Relaxed surfaces of V4GaC2 (P63/mmc)

Miller indices refer to the conventional cell with roughly a = 2.9 Å, c = 21.7 Å. A slab's termination, or an adsorbate's site, needn't be the most stable one. Unless it was free, the lattice is the bulk crystal's, which may come from another functional.

A (20-21) slab (36 C, 18 Ga and 72 V atoms), relaxed in r2SCAN:
126
Lattice="2.8904 0 0 1.4452 43.8344 0 0 0 29.7628" pbc="T T F"
Ga 1.445 5.395 7.359
V 2.89 3.28 8.151
V 2.89 7.412 8.376
C 1.445 2.01 8.596
Ga 1.445 27.253 8.609
C 1.445 8.627 8.956
V 2.89 25.156 9.411
V 2.89 0.98 9.514
V 2.89 29.253 9.622
Ga 2.89 5.258 9.84
C 1.445 23.886 9.853
V 2.89 9.55 9.98
V 2.89 33.673 10.071
C 1.445 30.442 10.213
V 1.445 3.109 10.459
V 2.89 42.54 10.456
C 1.445 34.881 10.588
V 1.445 7.328 10.684
V 2.89 22.854 10.767
C 1.445 41.268 10.933
Ga 2.89 27.123 11.118
C 2.89 1.93 11.244
V 1.445 11.709 11.192
V 2.89 31.455 11.2
C 2.89 8.414 11.593
V 2.89 35.852 11.561
V 1.445 20.573 11.705
V 1.445 24.982 11.722
C 2.89 12.916 11.817
V 2.89 40.194 11.781
V 1.445 0.755 12.005
V 1.445 29.175 11.963
C 2.89 19.295 12.181
Ga 1.445 5.123 12.255
V 1.445 33.637 12.348
Ga 1.445 37.994 12.341
V 1.445 9.498 12.48
C 2.89 23.803 12.498
V 1.445 13.885 12.782
C 2.89 30.267 12.844
V 1.445 42.328 12.802
V 2.89 2.98 12.946
V 1.445 18.22 13.024
V 2.89 7.178 13.164
V 1.445 22.615 13.243
C 2.89 34.739 13.207
V 2.89 11.65 13.549
C 2.89 41.146 13.537
Ga 2.89 16.011 13.591
Ga 1.445 26.979 13.567
C 1.445 1.818 13.736
V 1.445 31.337 13.733
C 1.445 8.247 14.076
V 2.89 20.352 14.058
V 1.445 35.802 14.089
V 2.89 24.824 14.212
V 1.445 39.986 14.298
C 1.445 12.732 14.422
V 2.89 0.649 14.497
V 2.89 29.04 14.455
Ga 2.89 4.981 14.796
C 1.445 19.167 14.782
V 2.89 33.507 14.801
V 2.89 9.327 14.962
C 1.445 23.667 14.98
Ga 2.89 37.853 14.966
V 2.89 13.794 15.308
C 1.445 30.102 15.341
V 2.89 42.185 15.265
V 1.445 2.848 15.465
V 2.89 18.01 15.551
V 1.445 7.032 15.674
V 2.89 22.482 15.705
C 1.445 34.587 15.686
V 1.445 11.497 16.029
C 1.445 41.016 16.027
C 2.89 1.688 16.226
Ga 1.445 15.855 16.196
Ga 2.89 26.823 16.172
V 2.89 31.184 16.213
V 1.445 20.218 16.52
C 2.89 8.095 16.556
V 2.89 35.656 16.599
V 1.445 24.614 16.739
V 2.89 39.854 16.816
C 2.89 12.567 16.919
V 1.445 0.506 16.961
V 1.445 28.949 16.981
C 2.89 19.031 17.265
V 1.445 33.336 17.283
Ga 1.445 4.839 17.422
V 1.445 9.197 17.415
Ga 1.445 37.711 17.508
C 2.89 23.539 17.582
V 1.445 13.659 17.799
V 1.445 42.079 17.757
C 2.89 29.917 17.945
V 2.89 2.64 17.982
V 1.445 17.852 18.041
V 1.445 22.261 18.057
V 2.89 6.981 18.201
C 2.89 34.42 18.17
C 2.89 40.903 18.519
V 2.89 11.379 18.563
Ga 2.89 15.71 18.645
V 1.445 31.124 18.571
C 1.445 1.566 18.83
V 2.89 19.98 18.996
V 1.445 35.506 19.079
C 1.445 7.953 19.175
V 2.89 0.294 19.307
V 1.445 39.725 19.304
C 1.445 12.392 19.549
V 2.89 9.161 19.692
V 2.89 33.284 19.782
C 1.445 18.948 19.91
Ga 2.89 37.576 19.923
V 2.89 13.581 20.14
V 2.89 41.854 20.249
V 2.89 17.678 20.352
C 1.445 34.207 20.807
Ga 1.445 15.581 21.153
C 1.445 40.824 21.167
V 2.89 35.422 21.387
V 2.89 39.554 21.612
Ga 1.445 37.439 22.404
